Relaxed structures from a DFT study of these cases:
- Zn in place of one Cu atom in the top plane of the Cu(110) surface
- Zn in place of one Cu atom 1.2 Å below the Cu(110) surface
- Zn in place of one Cu atom 2.5 Å below the Cu(110) surface
- Zn in place of one Cu atom 3.7 Å below the Cu(110) surface

They can include metastable forms, forms that only their symmetry keeps from distorting, and reference structures, such as a clean host or a free molecule. Many lattices were held, and may come from another functional. Learned potentials proposed many of the starting structures, and made any amorphous part.

A slab (53 Cu and 1 Zn atoms), relaxed in rev-vdW-DF2 with the first 18 atoms held:
54
Lattice="7.6515 0 0 -2.5505 7.2139 0 0 0 23.7" pbc="T T F"
Cu 0 0 5.5
Cu 3.401 1.202 5.5
Cu -0.85 2.405 5.5
Cu 2.551 3.607 5.5
Cu -1.7 4.809 5.5
Cu 1.7 6.012 5.5
Cu 5.526 0.601 6.775
Cu 1.275 1.803 6.775
Cu 4.676 3.006 6.775
Cu 0.425 4.208 6.775
Cu 3.826 5.41 6.775
Cu -0.425 6.613 6.775
Cu 0 0 8.05
Cu 3.401 1.202 8.05
Cu -0.85 2.405 8.05
Cu 2.551 3.607 8.05
Cu -1.7 4.809 8.05
Cu 1.7 6.012 8.05
Cu 5.526 0.603 9.329
Cu 1.276 1.804 9.329
Cu 4.676 3.005 9.324
Cu 0.425 4.209 9.324
Cu 3.825 5.409 9.329
Cu -0.425 6.611 9.329
Cu 0 0 10.592
Cu 3.4 1.2 10.603
Cu -0.85 2.406 10.602
Cu 2.551 3.607 10.605
Cu -1.7 4.807 10.602
Cu 1.701 6.013 10.603
Cu 5.526 0.603 11.885
Cu 1.273 1.803 11.885
Cu 4.673 3.003 11.878
Cu 0.428 4.21 11.878
Cu 3.828 5.411 11.885
Cu -0.425 6.611 11.885
Cu 0 0 13.137
Cu 3.396 1.201 13.15
Cu -0.851 2.407 13.147
Cu 2.551 3.607 13.149
Cu -1.7 4.806 13.147
Cu 1.705 6.012 13.15
Cu 5.524 0.604 14.47
Cu 1.274 1.805 14.472
Cu 4.674 3.004 14.464
Cu 0.427 4.209 14.464
Cu 3.827 5.409 14.472
Cu -0.423 6.609 14.47
Cu 3.4 1.202 15.626
Cu -0.853 2.414 15.628
Cu 2.551 3.607 15.625
Cu 5.954 4.799 15.628
Cu 1.701 6.011 15.626
Zn 0 0 15.731

A slab (53 Cu and 1 Zn atoms), relaxed in rev-vdW-DF2 with the first 18 atoms held:
54
Lattice="7.6515 0 0 -2.5505 7.2139 0 0 0 23.7" pbc="T T F"
Cu 0 0 5.5
Cu 3.401 1.202 5.5
Cu -0.85 2.405 5.5
Cu 2.551 3.607 5.5
Cu -1.7 4.809 5.5
Cu 1.7 6.012 5.5
Cu 5.526 0.601 6.775
Cu 1.275 1.803 6.775
Cu 4.676 3.006 6.775
Cu 0.425 4.208 6.775
Cu 3.826 5.41 6.775
Cu -0.425 6.613 6.775
Cu 0 0 8.05
Cu 3.401 1.202 8.05
Cu -0.85 2.405 8.05
Cu 2.551 3.607 8.05
Cu -1.7 4.809 8.05
Cu 1.7 6.012 8.05
Cu 5.526 0.601 9.329
Cu 1.275 1.803 9.332
Cu 4.676 3.005 9.329
Cu 0.425 4.208 9.332
Cu 3.826 5.41 9.329
Cu -0.425 6.612 9.332
Cu 0.001 -0.001 10.609
Cu 3.399 1.201 10.609
Cu -0.847 2.405 10.607
Cu 2.551 3.607 10.606
Cu 5.95 4.807 10.606
Cu 1.698 6.011 10.607
Cu 5.527 0.601 11.885
Cu 1.276 1.802 11.892
Cu 4.679 3.002 11.885
Cu 0.426 4.208 11.897
Cu 3.823 5.41 11.885
Cu -0.426 6.61 11.892
Cu 0.007 0.002 13.16
Cu 3.394 1.196 13.16
Cu -0.846 2.399 13.158
Cu 2.552 3.601 13.157
Cu 5.95 4.811 13.157
Cu 1.697 6.015 13.158
Cu 5.527 0.599 14.456
Cu 1.28 1.795 14.51
Cu 4.678 2.998 14.454
Cu 3.824 5.413 14.454
Cu -0.429 6.616 14.51
Zn 0.426 4.206 14.575
Cu 3.426 1.207 15.644
Cu 5.077 7.204 15.644
Cu 6.759 2.373 15.657
Cu 2.607 3.611 15.655
Cu 5.895 4.801 15.655
Cu 1.744 6.038 15.656

A slab (53 Cu and 1 Zn atoms), relaxed in rev-vdW-DF2 with the first 18 atoms held:
54
Lattice="7.6515 0 0 -2.5505 7.2139 0 0 0 23.7" pbc="T T F"
Cu 0 0 5.5
Cu 3.401 1.202 5.5
Cu -0.85 2.405 5.5
Cu 2.551 3.607 5.5
Cu -1.7 4.809 5.5
Cu 1.7 6.012 5.5
Cu 5.526 0.601 6.775
Cu 1.275 1.803 6.775
Cu 4.676 3.006 6.775
Cu 0.425 4.208 6.775
Cu 3.826 5.41 6.775
Cu -0.425 6.613 6.775
Cu 0 0 8.05
Cu 3.401 1.202 8.05
Cu -0.85 2.405 8.05
Cu 2.551 3.607 8.05
Cu -1.7 4.809 8.05
Cu 1.7 6.012 8.05
Cu 5.525 0.602 9.327
Cu 1.275 1.804 9.326
Cu 4.676 3.004 9.327
Cu 0.425 4.209 9.327
Cu 3.826 5.41 9.326
Cu -0.423 6.612 9.327
Cu 0 0 10.593
Cu 3.397 1.202 10.602
Cu -0.851 2.407 10.605
Cu 2.551 3.607 10.603
Cu -1.699 4.806 10.605
Cu 1.705 6.011 10.602
Cu 5.513 0.605 11.882
Cu 1.282 1.813 11.883
Cu 4.67 3.002 11.887
Cu 0.431 4.21 11.887
Cu 3.819 5.399 11.883
Cu -0.411 6.608 11.882
Zn 0.001 0 13.157
Cu 3.398 1.201 13.162
Cu -0.854 2.416 13.157
Cu 2.551 3.606 13.161
Cu -1.696 4.797 13.157
Cu 1.703 6.011 13.162
Cu 5.515 0.605 14.491
Cu 1.281 1.812 14.491
Cu 4.671 3.003 14.478
Cu 0.43 4.21 14.479
Cu 3.82 5.401 14.489
Cu -0.414 6.608 14.492
Cu 3.397 1.202 15.647
Cu -0.85 2.406 15.636
Cu 2.551 3.607 15.646
Cu 5.95 4.807 15.636
Cu 1.706 6.012 15.647
Cu 0 0 15.655

A slab (53 Cu and 1 Zn atoms), relaxed in rev-vdW-DF2 with the first 18 atoms held:
54
Lattice="7.6515 0 0 -2.5505 7.2139 0 0 0 23.7" pbc="T T F"
Cu 0 0 5.5
Cu 3.401 1.202 5.5
Cu -0.85 2.405 5.5
Cu 2.551 3.607 5.5
Cu -1.7 4.809 5.5
Cu 1.7 6.012 5.5
Cu 5.526 0.601 6.775
Cu 1.275 1.803 6.775
Cu 4.676 3.006 6.775
Cu 0.425 4.208 6.775
Cu 3.826 5.41 6.775
Cu -0.425 6.613 6.775
Cu 0 0 8.05
Cu 3.401 1.202 8.05
Cu -0.85 2.405 8.05
Cu 2.551 3.607 8.05
Cu -1.7 4.809 8.05
Cu 1.7 6.012 8.05
Cu 5.528 0.601 9.325
Cu 1.275 1.803 9.321
Cu 4.674 3.006 9.325
Cu 0.424 4.21 9.329
Cu 3.826 5.41 9.324
Cu -0.424 6.61 9.329
Cu 3.414 1.198 10.602
Cu 6.789 2.408 10.602
Cu 2.557 3.616 10.603
Cu 5.947 4.807 10.608
Cu 1.705 6.013 10.608
Cu 5.095 7.204 10.603
Cu 5.529 0.6 11.891
Zn 1.276 1.803 11.899
Cu 4.673 3.005 11.891
Cu 0.421 4.218 11.892
Cu 3.826 5.41 11.892
Cu -0.421 6.602 11.892
Cu 3.415 1.198 13.171
Cu 6.788 2.407 13.171
Cu 2.558 3.616 13.171
Cu 5.948 4.806 13.162
Cu 1.704 6.013 13.162
Cu 5.094 7.203 13.171
Cu 5.53 0.6 14.486
Cu 1.275 1.803 14.505
Cu 4.673 3.006 14.486
Cu 0.426 4.208 14.481
Cu 3.826 5.41 14.485
Cu -0.425 6.611 14.481
Cu 3.406 1.2 15.645
Cu 6.796 2.406 15.645
Cu 2.551 3.609 15.647
Cu -1.7 4.808 15.638
Cu 1.7 6.012 15.638
Cu 5.1 7.211 15.647
